Relaxed point defects in Ga5As3Te3 (Pc)

Each is one defect in a periodic cell, named by the atoms that it adds and removes. Nearby atoms may have rearranged, and its site needn't be the most stable one. Unless it was free, the lattice is the bulk crystal's, which may come from another functional.

One Te vacancy (As18Ga30Te17, charge +2), relaxed in r2SCAN:
65
Lattice="9.419 0 -6.6508 0 12.3533 0 2.388 0 13.3482" pbc="T T T"
As 9.485 7.129 -4.193
Te 6.088 1.007 -4.092
Te 9.327 2.939 -4.083
Ga 4.752 3.19 -3.279
Ga 8.215 5.195 -3.283
Ga 8.002 8.748 -3.235
Te 8.173 0.998 -0.963
As 4.752 3.175 -0.812
As 1.194 5.188 -0.84
As 8.272 5.208 -0.819
As 4.715 7.169 -0.833
Te 4.87 11.344 -0.773
Te 1.052 9.422 -0.711
Te 8.12 9.458 -0.744
Ga 3.444 1.181 -0.129
Ga 7.122 3.177 -0.056
Ga 10.505 1.244 0.003
Ga 3.522 5.164 0.003
Ga 10.601 5.162 0.039
Ga 3.561 9.172 0.012
Ga 7.023 7.115 0.057
Te 7.025 11.33 2.316
Te 3.751 1.11 2.54
As 3.564 5.201 2.503
As 10.633 5.174 2.526
As 7.112 7.149 2.515
As 3.608 9.153 2.494
Te 10.809 1.031 2.632
Te 6.974 2.958 2.582
As 10.638 9.203 2.565
Ga 9.45 7.18 3.349
Ga 6.01 9.185 3.29
Ga 9.373 11.214 3.316
Ga 2.375 3.249 3.425
Ga 9.468 3.195 3.424
Ga 5.886 5.225 3.389
Ga 2.379 7.186 3.386
Ga 2.768 11.244 3.391
Te 5.805 1.021 5.688
As 9.45 7.161 5.842
As 2.416 3.182 5.881
As 9.473 3.156 5.888
As 5.926 5.213 5.856
As 2.385 7.164 5.86
Te 5.799 9.417 5.916
Te 2.46 11.348 5.933
Te 9.613 11.343 5.974
Ga 8.165 1.171 6.617
Ga 4.792 3.185 6.624
Ga 8.262 5.158 6.682
Ga 4.719 7.147 6.722
Ga 11.773 7.123 6.672
Ga 8.3 9.158 6.691
Ga 1.209 9.121 6.751
Te 4.62 11.363 8.991
As 8.288 5.183 9.177
As 4.728 7.18 9.193
As 8.213 9.209 9.17
Te 4.643 2.958 9.262
Ga 6.982 11.255 9.942
Ga 3.539 5.221 10.042
Ga 7.054 7.162 10.019
Ga 3.588 9.219 9.957
Te 3.432 0.95 12.45
Ga 2.431 3.167 13.272

One Te vacancy (As18Ga30Te17, charge -2), relaxed in r2SCAN:
65
Lattice="9.419 0 -6.6508 0 12.3533 0 2.388 0 13.3482" pbc="T T T"
Ga 9.411 7.081 -6.537
Te 6.065 0.963 -4.071
Te 9.347 2.969 -4.053
As 5.932 5.183 -4.149
As 9.419 7.279 -4.101
As 5.977 9.177 -4.088
Ga 8.546 9.736 -3.591
Ga 4.788 3.183 -3.27
Ga 8.28 5.289 -3.293
Ga 4.717 7.208 -3.328
Te 8.175 0.964 -0.923
As 4.768 3.149 -0.807
As 1.207 5.166 -0.804
As 8.289 5.18 -0.814
As 4.756 7.139 -0.824
Te 8.168 9.34 -0.8
Te 1.102 9.34 -0.717
Te 4.862 11.305 -0.747
Ga 7.143 3.156 -0.065
Ga 10.569 1.103 -0.049
Ga 3.495 1.164 0
Ga 0.066 3.135 -0.045
Ga 3.56 5.152 0.026
Ga 7.088 7.128 0.043
Ga 3.608 9.104 0.136
As 3.565 5.211 2.524
As 10.653 5.17 2.53
As 7.116 7.145 2.525
As 10.634 9.174 2.544
Te 6.959 11.338 2.462
Te 10.786 0.987 2.616
Te 3.77 1.102 2.6
Te 7.008 2.969 2.592
As 3.504 9.278 2.567
Ga 1.627 11.338 2.806
Ga 2.366 7.231 3.305
Ga 5.875 9.136 3.256
Ga 9.346 11.157 3.317
Ga 2.45 3.2 3.386
Ga 9.494 3.179 3.415
Ga 5.888 5.23 3.395
Ga 9.443 7.172 3.382
Te 5.814 0.998 5.721
Te 2.397 11.316 5.693
As 2.383 7.169 5.838
As 2.412 3.145 5.874
As 9.493 3.136 5.895
As 5.936 5.187 5.874
As 9.474 7.159 5.882
Te 5.778 9.356 5.912
Te 9.602 11.292 5.99
Ga 8.186 1.14 6.638
Ga 4.78 3.164 6.63
Ga 1.211 5.161 6.673
Ga 8.283 5.151 6.704
Ga 4.684 7.111 6.738
Ga 1.206 9.189 6.706
Ga 8.247 9.122 6.81
Te 4.621 11.316 9.008
As 4.741 7.157 9.21
Te 4.659 2.964 9.283
Ga 6.985 11.113 9.949
Ga 3.573 9.184 9.968
Ga 3.543 5.225 10.077
Te 3.49 0.942 12.471

One Te vacancy (As18Ga30Te17, charge +1, atomic moments summing to 0.5 μB), relaxed in r2SCAN:
65
Lattice="9.419 0 -6.6508 0 12.3533 0 2.388 0 13.3482" pbc="T T T"
As 5.914 5.186 -4.157
As 9.503 7.134 -4.186
Te 6.097 1.008 -4.085
Te 9.344 2.948 -4.082
Ga 4.765 3.189 -3.26
Ga 8.234 5.204 -3.281
Ga 4.707 7.182 -3.316
Ga 8.119 8.871 -3.267
Te 8.19 1.005 -0.958
As 4.758 3.164 -0.793
As 1.21 5.185 -0.835
As 8.29 5.208 -0.817
As 4.737 7.173 -0.824
Te 4.859 11.335 -0.763
Te 1.073 9.41 -0.712
Te 8.15 9.456 -0.736
Ga 7.131 3.177 -0.057
Ga 3.458 1.178 -0.047
Ga 10.547 1.177 -0.014
Ga 3.547 5.165 0.015
Ga 7.049 7.12 0.055
Ga 3.576 9.151 0.079
Te 7.027 11.345 2.345
As 3.578 5.184 2.512
As 10.636 5.18 2.527
As 7.104 7.175 2.517
As 3.549 9.227 2.533
Te 3.643 0.983 2.593
Te 10.811 1.027 2.627
Te 6.965 2.944 2.584
As 10.653 9.198 2.569
Ga 2.019 11.201 3.174
Ga 5.944 9.205 3.272
Ga 9.385 11.205 3.315
Ga 2.42 3.199 3.406
Ga 9.467 3.187 3.415
Ga 5.899 5.226 3.379
Ga 2.424 7.202 3.357
Ga 9.446 7.188 3.351
Te 5.81 1.01 5.705
As 9.46 7.161 5.847
As 2.415 3.168 5.875
As 9.479 3.16 5.884
As 5.935 5.21 5.852
As 2.393 7.174 5.852
Te 5.807 9.413 5.911
Te 2.475 11.336 5.853
Te 9.628 11.341 5.976
Ga 8.177 1.17 6.621
Ga 4.788 3.184 6.615
Ga 1.207 5.167 6.683
Ga 8.269 5.161 6.692
Ga 4.721 7.147 6.719
Ga 11.786 7.121 6.682
Ga 8.304 9.161 6.699
Ga 1.252 9.167 6.753
Te 4.627 11.359 8.985
As 4.758 7.182 9.194
As 8.267 9.23 9.179
Te 4.659 2.968 9.258
Ga 3.55 5.229 10.047
Ga 3.602 9.213 9.962
Ga 6.989 11.248 9.953
Te 3.462 0.962 12.436
Ga 2.44 3.16 13.272

One Te vacancy (As18Ga30Te17, charge -1, atomic moments summing to 0.6 μB), relaxed in r2SCAN:
65
Lattice="9.419 0 -6.6508 0 12.3533 0 2.388 0 13.3482" pbc="T T T"
Ga 9.414 7.098 -6.576
Te 6.075 0.994 -4.085
Te 9.327 2.986 -4.062
As 5.921 5.195 -4.146
As 9.452 7.236 -4.126
As 6.031 9.24 -4.106
Ga 8.591 9.565 -3.518
Ga 4.776 3.191 -3.26
Ga 8.252 5.284 -3.285
Ga 4.762 7.24 -3.321
Te 8.173 0.978 -0.94
As 4.757 3.146 -0.791
As 1.209 5.174 -0.817
As 8.288 5.195 -0.813
As 4.759 7.161 -0.819
Te 8.182 9.386 -0.796
Te 4.87 11.316 -0.753
Te 1.091 9.369 -0.718
Ga 7.138 3.168 -0.064
Ga 3.457 1.148 -0.036
Ga 10.554 1.129 -0.045
Ga 3.557 5.159 0.016
Ga 7.086 7.141 0.04
Ga 3.594 9.128 0.116
Te 6.972 11.36 2.427
As 3.576 5.167 2.516
As 10.641 5.172 2.534
As 7.109 7.174 2.52
Te 3.541 0.929 2.587
Te 10.797 0.996 2.608
Te 6.967 2.955 2.584
As 3.498 9.242 2.561
As 10.654 9.185 2.562
Ga 1.609 11.092 3.055
Ga 2.386 7.182 3.316
Ga 5.891 9.182 3.272
Ga 9.355 11.174 3.31
Ga 2.424 3.17 3.39
Ga 9.474 3.169 3.411
Ga 5.897 5.235 3.387
Ga 9.444 7.184 3.377
Te 5.812 1.013 5.683
As 2.395 7.163 5.842
Te 2.423 11.305 5.759
As 9.48 3.148 5.887
As 2.411 3.151 5.872
As 5.94 5.195 5.864
As 9.474 7.171 5.876
Te 5.799 9.375 5.923
Te 9.623 11.32 5.977
Ga 8.176 1.15 6.623
Ga 4.784 3.169 6.62
Ga 1.21 5.163 6.68
Ga 8.281 5.165 6.702
Ga 4.705 7.121 6.736
Ga 1.22 9.164 6.737
Ga 8.285 9.156 6.785
Te 4.641 11.34 9.006
As 4.775 7.174 9.21
Te 4.659 2.968 9.271
Ga 7.011 11.164 9.945
Ga 3.602 9.199 9.963
Ga 3.553 5.234 10.065
Te 3.46 0.959 12.42
Ga 2.441 3.146 13.29

One As vacancy (As17Ga30Te18, charge +3), loosely relaxed in r2SCAN:
65
Lattice="9.419 0 -6.6508 0 12.3533 0 2.388 0 13.3482" pbc="T T T"
Te 9.319 11.099 -4.354
Te 6.072 1.015 -4.103
Te 9.274 3.216 -4.032
Ga 4.78 3.194 -3.261
Ga 8.16 5.478 -3.252
Ga 8.145 9.148 -3.217
Te 8.207 1.027 -1.045
As 4.745 3.16 -0.798
As 1.226 5.102 -0.848
As 8.274 5.247 -0.803
As 4.731 7.174 -0.828
Te 4.845 11.346 -0.748
Te 8.121 9.418 -0.619
Ga 3.43 1.177 -0.06
Ga 7.122 3.16 -0.096
Ga 10.535 1.161 0.004
Ga 10.6 5.142 0.047
Ga 3.566 5.179 0.001
Ga 7.025 7.117 0.107
Ga 3.579 9.144 0.052
Te 7.062 11.328 2.261
As 3.559 5.14 2.504
As 10.616 5.158 2.532
As 7.076 7.137 2.545
As 3.603 9.261 2.526
Te 3.634 1.03 2.588
Te 10.814 1.027 2.627
Te 6.977 2.914 2.563
As 10.65 9.184 2.565
Ga 9.423 7.173 3.325
Ga 6 9.194 3.29
Ga 2.243 11.212 3.328
Ga 9.405 11.198 3.291
Ga 9.464 3.172 3.427
Ga 5.9 5.182 3.402
Ga 2.356 3.191 3.454
Ga 2.827 7.207 3.532
Te 5.841 1.02 5.601
As 9.381 7.163 5.829
As 9.449 3.149 5.89
As 2.397 3.154 5.902
As 5.917 5.187 5.86
As 2.382 7.18 5.919
Te 5.82 9.424 5.916
Te 2.552 11.348 5.936
Te 9.609 11.338 5.923
Ga 8.179 1.148 6.624
Ga 4.773 3.157 6.618
Ga 11.79 3.125 6.66
Ga 8.244 5.136 6.7
Ga 4.744 7.137 6.731
Ga 1.24 9.204 6.763
Ga 8.308 9.191 6.75
Te 4.652 11.37 9.004
Te 4.68 2.912 9.249
As 8.254 5.226 9.179
As 4.731 7.136 9.184
As 8.238 9.167 9.215
Ga 3.612 9.186 9.89
Ga 3.534 5.167 10.004
Ga 7.04 7.182 10.028
Ga 7.01 11.217 9.961
Te 3.436 0.971 12.431
Te 3.466 9.403 12.561
Ga 2.349 7.096 12.859

One As vacancy (As17Ga30Te18, charge -3), relaxed in r2SCAN:
65
Lattice="9.419 0 -6.6508 0 12.3533 0 2.388 0 13.3482" pbc="T T T"
Ga 9.376 7.029 -6.54
Te 9.236 10.95 -4.226
Te 6.044 1.026 -4.075
As 6.005 5.186 -4.109
Ga 9.476 6.739 -4.136
As 5.867 9.123 -4.077
Te 9.272 3.869 -4.042
Ga 4.728 3.275 -3.325
Ga 8.231 8.672 -3.274
Te 8.181 1.069 -1.039
As 8.295 5.259 -1.014
As 4.769 3.15 -0.827
As 4.745 7.142 -0.821
Te 8.098 9.338 -0.671
Te 4.834 11.323 -0.727
Ga 3.435 1.186 -0.057
Ga 10.519 1.155 -0.057
Ga 7.202 3.291 -0.111
Ga 0.033 3.254 0.024
Ga 3.539 5.141 0.004
Ga 10.498 5.173 0.053
Ga 7.082 7.023 0.101
Ga 3.547 9.1 0.085
Ga 10.61 9.101 0.083
Te 6.961 11.336 2.405
Te 6.997 2.912 2.546
As 3.638 5.142 2.51
As 10.619 5.152 2.55
Te 3.541 1.012 2.611
Te 10.773 0.984 2.608
As 7.092 7.128 2.558
As 3.57 9.129 2.562
As 10.635 9.163 2.563
Ga 2.315 7.094 3.341
Ga 5.933 9.149 3.294
Ga 2.203 11.092 3.269
Ga 9.339 11.159 3.302
Ga 9.458 3.166 3.448
Ga 2.298 3.266 3.39
Ga 5.91 5.167 3.386
Ga 9.417 7.161 3.393
Te 5.829 1.007 5.671
As 5.896 5.158 5.845
As 2.364 3.176 5.88
As 9.456 3.172 5.918
As 2.398 7.127 5.87
As 9.436 7.112 5.859
Te 5.795 9.353 5.944
Te 2.509 11.293 5.924
Te 9.583 11.286 5.953
Ga 8.186 1.154 6.634
Ga 4.738 3.142 6.605
Ga 4.686 7.088 6.735
Ga 8.188 5.156 6.793
Ga 8.289 9.083 6.798
Te 4.627 11.338 9.064
Te 4.602 2.887 9.241
As 4.72 7.126 9.184
Ga 3.532 5.171 10.013
Ga 7.054 7.083 9.998
Ga 3.596 9.149 9.966
Ga 7.013 11.161 9.957
As 3.606 5.178 12.441
Te 3.381 1.006 12.564
Te 3.441 9.314 12.59

One As vacancy (As17Ga30Te18, charge +1), relaxed in r2SCAN:
65
Lattice="9.419 0 -6.6508 0 12.3533 0 2.388 0 13.3482" pbc="T T T"
Te 9.27 10.824 -4.294
Te 6.119 1.016 -4.078
As 5.924 5.245 -4.135
As 5.943 9.125 -4.094
Te 9.254 3.459 -4.042
Ga 8.335 8.535 -3.35
Ga 4.808 3.206 -3.266
Ga 8.257 5.893 -3.324
Te 8.184 1.01 -1.02
As 1.225 5.138 -0.859
As 8.264 5.278 -0.868
As 4.752 3.162 -0.796
As 4.736 7.173 -0.825
Te 8.127 9.345 -0.794
Te 4.856 11.347 -0.724
Ga 7.156 3.203 -0.147
Ga 3.429 1.179 -0.05
Ga 10.512 1.159 -0.018
Ga 3.568 5.186 0.004
Ga 10.566 5.15 0.03
Ga 7.049 7.133 0.119
Ga 3.584 9.144 0.057
Ga 10.598 9.198 0.089
Te 7.009 11.33 2.296
Te 6.983 2.956 2.505
As 3.578 5.148 2.514
As 10.616 5.161 2.526
As 3.602 9.249 2.534
Te 3.569 1.024 2.611
Te 10.797 1.02 2.625
As 7.075 7.154 2.559
As 10.629 9.204 2.555
Ga 9.427 7.182 3.325
Ga 5.995 9.205 3.316
Ga 2.184 11.167 3.31
Ga 9.347 11.207 3.298
Ga 2.316 3.22 3.441
Ga 9.45 3.176 3.418
Ga 5.922 5.189 3.408
Ga 2.803 7.206 3.527
Te 5.826 1.011 5.644
As 9.373 7.17 5.834
As 2.387 3.16 5.901
As 9.445 3.155 5.889
As 5.921 5.174 5.871
As 2.375 7.179 5.913
Te 5.802 9.403 5.947
Te 2.525 11.335 5.934
Te 9.59 11.33 5.937
Ga 8.162 1.153 6.641
Ga 4.77 3.139 6.619
Ga 11.788 3.188 6.683
Ga 8.248 5.139 6.735
Ga 4.739 7.122 6.724
Ga 8.291 9.184 6.797
Te 4.7 11.355 9.048
As 4.72 7.152 9.177
Te 4.686 2.937 9.266
Ga 3.599 9.197 9.895
Ga 3.536 5.19 9.997
Ga 7.038 7.186 10.007
Ga 7.082 11.179 9.968
Te 3.402 0.997 12.509
Te 3.463 9.434 12.57
Ga 2.344 7.132 12.864

One As vacancy (As17Ga30Te18, charge -1), relaxed in r2SCAN:
65
Lattice="9.419 0 -6.6508 0 12.3533 0 2.388 0 13.3482" pbc="T T T"
Ga 9.171 7.446 -6.3
Te 9.297 11.223 -4.33
Te 6.079 1.052 -4.054
As 6.202 5.325 -4.096
Ga 8.459 8.74 -4.052
Te 9.342 3.122 -3.997
Ga 4.759 7.19 -3.335
Ga 4.912 3.336 -3.244
Ga 8.902 5.681 -3.244
Te 8.228 9.166 -1.212
Te 8.148 0.963 -0.936
As 4.76 3.192 -0.772
As 8.327 5.198 -0.814
As 4.722 7.165 -0.82
Te 4.84 11.308 -0.763
As 1.101 5.422 -0.612
Ga 3.457 1.165 -0.064
Ga 7.154 3.172 -0.066
Ga 10.522 1.149 -0.028
Ga 0.068 3.282 0.012
Ga 7.068 7.113 0.012
Ga 10.58 9.12 0.019
Ga 10.613 5.148 0.128
Ga 3.503 5.188 0.066
Ga 3.497 9.124 0.065
Te 6.972 11.157 2.152
As 7.076 7.127 2.486
As 3.367 8.988 2.539
As 10.61 9.184 2.497
Te 3.721 0.931 2.586
Te 10.765 1 2.623
Te 7.005 2.94 2.59
As 3.558 5.126 2.562
As 10.655 5.172 2.612
Ga 5.809 9.084 3.228
Ga 2.246 11.099 3.222
Ga 9.409 7.189 3.344
Ga 9.29 11.163 3.256
Ga 2.441 3.107 3.426
Ga 5.899 5.2 3.414
Ga 2.01 6.912 3.436
Ga 9.482 3.191 3.479
Te 5.819 1.037 5.749
As 9.384 7.221 5.817
As 2.411 3.144 5.917
As 9.496 3.197 5.943
As 5.957 5.193 5.891
As 2.392 7.124 5.91
Te 5.69 9.403 5.857
Te 2.481 11.311 5.886
Te 9.521 11.333 5.893
Ga 8.194 1.207 6.656
Ga 4.775 3.197 6.691
Ga 4.713 7.105 6.733
Ga 8.161 9.166 6.685
Ga 8.298 5.216 6.771
Te 4.651 11.365 8.999
As 8.306 9.186 9.133
As 4.782 7.158 9.204
Te 4.742 3.088 9.362
Ga 3.597 9.184 9.883
Ga 7.029 11.196 9.923
Ga 3.53 5.318 10.224
Te 3.45 1.116 12.406
Te 3.444 9.481 12.506

One As vacancy (As17Ga30Te18, charge -2, atomic moments summing to 0.6 μB), loosely relaxed in r2SCAN:
65
Lattice="9.419 0 -6.6508 0 12.3533 0 2.388 0 13.3482" pbc="T T T"
Ga 9.322 7.028 -6.53
Te 9.25 10.968 -4.248
Te 6.053 1.016 -4.084
As 6.016 5.203 -4.126
Ga 9.458 6.647 -4.109
As 5.878 9.115 -4.094
Te 9.252 3.818 -4.025
Ga 4.767 3.272 -3.304
Ga 8.258 8.733 -3.292
Te 8.179 1.045 -1.033
As 8.303 5.274 -1.045
As 4.758 3.162 -0.815
As 4.731 7.145 -0.812
Te 1.04 9.311 -0.733
Te 8.114 9.344 -0.682
Te 4.823 11.306 -0.725
Ga 7.201 3.291 -0.151
Ga 3.441 1.18 -0.066
Ga 10.515 1.162 -0.053
Ga 0.033 3.247 0.019
Ga 3.523 5.15 0.015
Ga 10.503 5.168 0.044
Ga 7.07 7.024 0.083
Ga 3.534 9.096 0.095
Ga 10.626 9.115 0.109
Te 6.989 11.286 2.331
Te 7.003 2.94 2.507
As 3.621 5.167 2.522
As 10.608 5.153 2.539
As 7.089 7.115 2.541
Te 3.535 1.022 2.604
Te 10.765 0.994 2.612
As 3.547 9.128 2.569
As 10.639 9.156 2.578
Ga 5.927 9.128 3.291
Ga 2.221 11.11 3.288
Ga 9.353 11.153 3.303
Ga 2.308 3.272 3.397
Ga 5.911 5.168 3.4
Ga 2.31 7.106 3.403
Ga 9.41 7.155 3.385
Ga 9.454 3.175 3.453
Te 5.835 1.015 5.633
As 9.416 7.116 5.845
As 2.365 3.171 5.878
As 9.463 3.165 5.918
As 5.897 5.16 5.859
As 2.398 7.14 5.898
Te 5.794 9.363 5.934
Te 2.5 11.304 5.927
Te 9.567 11.293 5.945
Ga 8.18 1.16 6.629
Ga 4.736 3.139 6.604
Ga 4.697 7.095 6.738
Ga 8.2 5.148 6.776
Ga 8.288 9.088 6.784
Te 4.633 11.322 9.089
As 4.731 7.121 9.19
Te 4.64 2.911 9.25
Ga 3.521 5.18 10.017
Ga 7.063 7.087 10.014
Ga 3.597 9.134 9.981
Ga 7.029 11.157 9.961
As 3.587 5.188 12.456
Te 3.385 1 12.569

One Ga vacancy (As18Ga29Te18, charge -3), relaxed in r2SCAN:
65
Lattice="9.419 0 -6.6508 0 12.3533 0 2.388 0 13.3482" pbc="T T T"
Ga 9.354 7.105 -6.495
As 5.89 5.173 -4.153
Te 9.344 11.303 -4.242
Te 6.035 1.008 -4.083
Te 9.34 2.997 -4.069
As 9.634 7.132 -4.088
As 5.918 9.182 -4.123
Ga 8.339 9.059 -3.44
Ga 4.727 3.195 -3.261
Ga 8.247 5.32 -3.339
Ga 4.708 7.184 -3.291
Te 8.175 1.037 -0.958
As 4.748 3.173 -0.797
As 1.213 5.227 -0.805
As 8.304 5.206 -0.842
As 4.726 7.169 -0.798
Te 8.184 9.346 -0.773
Te 4.876 11.33 -0.763
Te 1.088 9.343 -0.727
Ga 10.567 1.16 -0.086
Ga 7.137 3.209 -0.062
Ga 3.472 1.166 -0.05
Ga 7.06 7.111 0.047
Ga 3.554 5.162 0.13
Ga 3.593 9.16 0.191
Te 6.997 11.348 2.375
As 10.634 5.179 2.529
As 7.078 7.164 2.515
Te 3.682 1.018 2.582
Te 10.782 1.016 2.584
Te 6.99 2.994 2.586
As 3.445 5.384 2.576
As 3.484 8.98 2.61
As 10.644 9.18 2.561
Ga 5.848 9.196 3.208
Ga 2.36 11.073 3.194
Ga 2.47 3.289 3.336
Ga 5.771 5.241 3.327
Ga 9.355 11.177 3.289
Ga 9.472 3.196 3.416
Ga 9.409 7.18 3.354
Te 5.812 1.031 5.725
As 2.399 7.168 5.653
As 2.395 3.184 5.838
As 5.915 5.23 5.825
As 9.456 7.163 5.849
As 9.482 3.169 5.892
Te 5.798 9.344 5.89
Te 2.504 11.3 5.887
Te 9.604 11.317 5.944
Ga 8.19 1.164 6.618
Ga 4.765 3.219 6.592
Ga 8.236 5.176 6.692
Ga 1.253 5.258 6.659
Ga 4.594 7.112 6.719
Ga 1.275 9.044 6.726
Ga 8.266 9.131 6.753
Te 4.624 11.321 9.035
Te 4.621 2.982 9.242
As 4.769 7.155 9.193
Ga 3.595 9.155 9.989
Ga 6.995 11.168 9.955
Ga 3.53 5.248 10.084
Te 3.488 1.043 12.363
Ga 2.452 3.208 13.299

One interstitial Te atom (As18Ga30Te19, charge -2), loosely relaxed in r2SCAN:
67
Lattice="9.419 0 -6.6508 0 12.3533 0 2.388 0 13.3482" pbc="T T T"
As 9.432 7.105 -4.228
As 5.947 9.273 -4.171
Te 9.306 11.381 -4.165
Te 6.195 1.166 -4.12
Te 9.374 2.943 -4.139
Ga 8.291 9.123 -3.473
Ga 8.175 5.164 -3.383
Te 8.149 1.006 -0.996
As 4.734 3.166 -0.879
As 8.272 5.192 -0.884
Te 8.036 9.347 -0.865
As 4.705 7.19 -0.758
Te 4.865 11.338 -0.783
Te 1.087 9.55 -0.503
Ga 3.464 1.166 -0.106
Ga 10.516 1.151 -0.077
Ga 7.105 3.189 -0.126
Ga 10.584 5.138 0.001
Ga 3.517 5.151 -0.037
Ga 7.026 7.088 0.033
Ga 10.488 9.136 0
Ga 3.586 9.163 0.22
Te 6.821 11.28 2.311
As 10.203 9.249 2.432
Te 6.937 2.876 2.486
As 3.524 5.141 2.459
As 10.593 5.134 2.496
As 7.009 7.066 2.497
Te 3.693 0.99 2.559
Te 10.712 0.993 2.576
As 3.551 9.164 2.657
Ga 9.415 3.177 3.348
Ga 5.836 5.106 3.311
Ga 2.314 7.13 3.329
Ga 9.313 7.135 3.315
Ga 5.917 9.104 3.343
Ga 2.277 11.181 3.327
Ga 9.156 11.299 3.3
Ga 2.403 3.166 3.372
Te 5.846 1.005 5.645
As 5.938 5.158 5.733
As 2.406 3.14 5.845
As 9.477 3.158 5.813
As 2.346 7.15 5.812
As 9.457 7.158 5.808
Te 9.563 11.329 5.907
Te 5.785 9.375 5.966
Te 2.508 11.294 5.973
Ga 8.193 1.193 6.611
Ga 4.798 3.164 6.605
Ga 8.27 5.128 6.696
Ga 4.706 7.075 6.732
Ga 8.283 9.125 6.733
As 5.558 6.232 8.9
Te 4.784 11.568 9.048
Te 4.598 2.768 9.216
As 8.254 5.277 9.162
Te 3.103 7.992 9.157
Ga 7.186 11.369 9.849
Ga 7.118 3.254 9.962
Ga 3.58 5.183 9.951
Ga 6.586 7.939 10.287
Ga 4.73 9.476 10.513
Te 3.472 1.046 12.332
As 3.592 5.23 12.429
Ga 2.434 3.218 13.224
Ga 2.388 7.178 13.293

One interstitial Te atom (As18Ga30Te19, charge -1, atomic moments summing to 0.6 μB), relaxed in r2SCAN:
67
Lattice="9.419 0 -6.6508 0 12.3533 0 2.388 0 13.3482" pbc="T T T"
Te 9.298 3.024 -4.153
As 9.409 7.142 -4.227
As 5.971 9.288 -4.164
Te 9.327 11.424 -4.151
Te 6.206 1.152 -4.134
Ga 8.307 9.174 -3.468
Ga 8.09 5.266 -3.357
Ga 4.201 8.089 -2.967
Te 8.137 1.011 -1.016
As 4.721 3.167 -0.887
As 8.24 5.213 -0.875
Te 8.064 9.36 -0.86
Te 4.875 11.342 -0.767
As 4.709 7.207 -0.729
Te 1.087 9.566 -0.453
Ga 10.5 1.138 -0.088
Ga 3.459 1.166 -0.104
Ga 7.094 3.186 -0.136
Ga 10.578 5.132 -0.014
Ga 3.508 5.159 -0.049
Ga 10.528 9.109 -0.044
Ga 7.028 7.117 0.056
Ga 3.594 9.172 0.255
Te 6.889 11.233 2.32
As 3.499 5.132 2.443
As 10.195 9.176 2.391
Te 6.937 2.873 2.478
As 10.627 5.109 2.481
As 7.002 7.06 2.514
Te 3.685 1.005 2.559
Te 10.723 0.971 2.562
As 3.549 9.159 2.682
Ga 9.425 3.158 3.321
Ga 5.807 5.099 3.276
Ga 2.31 7.117 3.34
Ga 9.313 7.071 3.319
Ga 2.292 11.184 3.336
Ga 9.219 11.269 3.327
Ga 2.354 3.171 3.362
Ga 5.914 9.091 3.373
Te 5.843 0.973 5.641
As 5.919 5.115 5.697
As 2.385 3.128 5.83
As 9.487 3.13 5.78
As 2.395 7.114 5.823
As 9.452 7.144 5.809
Te 9.586 11.311 5.929
Te 5.787 9.363 5.995
Te 2.515 11.296 5.98
Ga 8.192 1.176 6.594
Ga 4.776 3.131 6.58
Ga 8.248 5.087 6.587
Ga 4.788 7.031 6.738
Ga 8.285 9.116 6.741
As 8.109 5.157 9.048
As 5.705 6.336 8.984
Te 4.805 11.609 9.051
Te 4.547 2.779 9.198
Te 3.128 8.03 9.204
Ga 3.642 5.21 9.94
Ga 7.204 11.37 9.857
Ga 7.058 3.148 9.967
Ga 4.692 9.564 10.561
Te 3.469 1.054 12.339
As 3.595 5.242 12.412
Ga 2.432 3.233 13.207
Ga 2.386 7.177 13.289

One interstitial As atom (As19Ga30Te18, charge +1), loosely relaxed in r2SCAN:
67
Lattice="9.419 0 -6.6508 0 12.3533 0 2.388 0 13.3482" pbc="T T T"
Ga 9.403 7.173 -6.635
Te 9.264 11.394 -4.351
As 9.462 7.187 -4.185
As 5.92 9.237 -4.175
Te 6.11 1.075 -4.053
Te 9.3 3.021 -4.103
Ga 8.291 9.202 -3.477
Ga 4.764 3.242 -3.283
Ga 8.223 5.278 -3.303
Te 8.174 1.046 -0.989
As 4.732 7.219 -0.857
As 4.742 3.203 -0.811
As 8.264 5.207 -0.831
Te 8.176 9.358 -0.841
Te 4.856 11.38 -0.788
Ga 3.4 1.209 -0.166
Ga 10.54 1.217 -0.079
Ga 7.109 3.175 -0.045
Ga 3.539 5.219 -0.026
Ga 10.605 5.238 -0.001
Ga 7.049 7.138 0.018
Ga 3.555 9.205 0.014
Te 7.241 11.086 1.955
As 7.269 3.454 2.42
Te 3.496 1.073 2.477
As 3.576 5.232 2.467
As 10.707 5.302 2.489
As 7.113 7.21 2.486
As 10.716 9.216 2.503
As 3.552 9.263 2.482
Te 10.813 1.124 2.552
Ga 5.913 9.204 3.246
Ga 2.195 11.223 3.217
Ga 9.508 11.239 3.23
Ga 9.515 3.336 3.345
Ga 5.894 5.262 3.33
Ga 2.382 7.239 3.297
Ga 9.458 7.256 3.326
Ga 2.355 3.292 3.357
Te 6.802 1.135 3.636
As 2.379 3.234 5.825
As 9.482 3.242 5.826
As 5.966 5.271 5.795
As 2.395 7.218 5.787
As 9.475 7.221 5.823
Te 5.817 9.469 5.875
Te 2.514 11.376 5.852
Te 9.597 11.374 5.872
Te 5.682 1.008 6.347
Ga 8.27 1.238 6.623
Ga 4.693 3.399 6.673
Ga 8.291 5.228 6.677
Ga 4.707 7.183 6.662
Ga 1.243 9.195 6.686
Ga 8.309 9.195 6.708
As 4.813 7.227 9.13
Te 4.644 11.416 9.091
As 8.3 5.235 9.167
Te 4.624 3.067 9.285
Ga 3.648 9.201 9.931
Ga 7.054 11.253 9.911
Ga 3.576 5.35 10.044
Ga 7.121 7.24 9.995
Te 3.423 1.078 12.278
As 3.59 5.259 12.497
Te 3.447 9.445 12.564
Ga 2.433 3.233 13.252
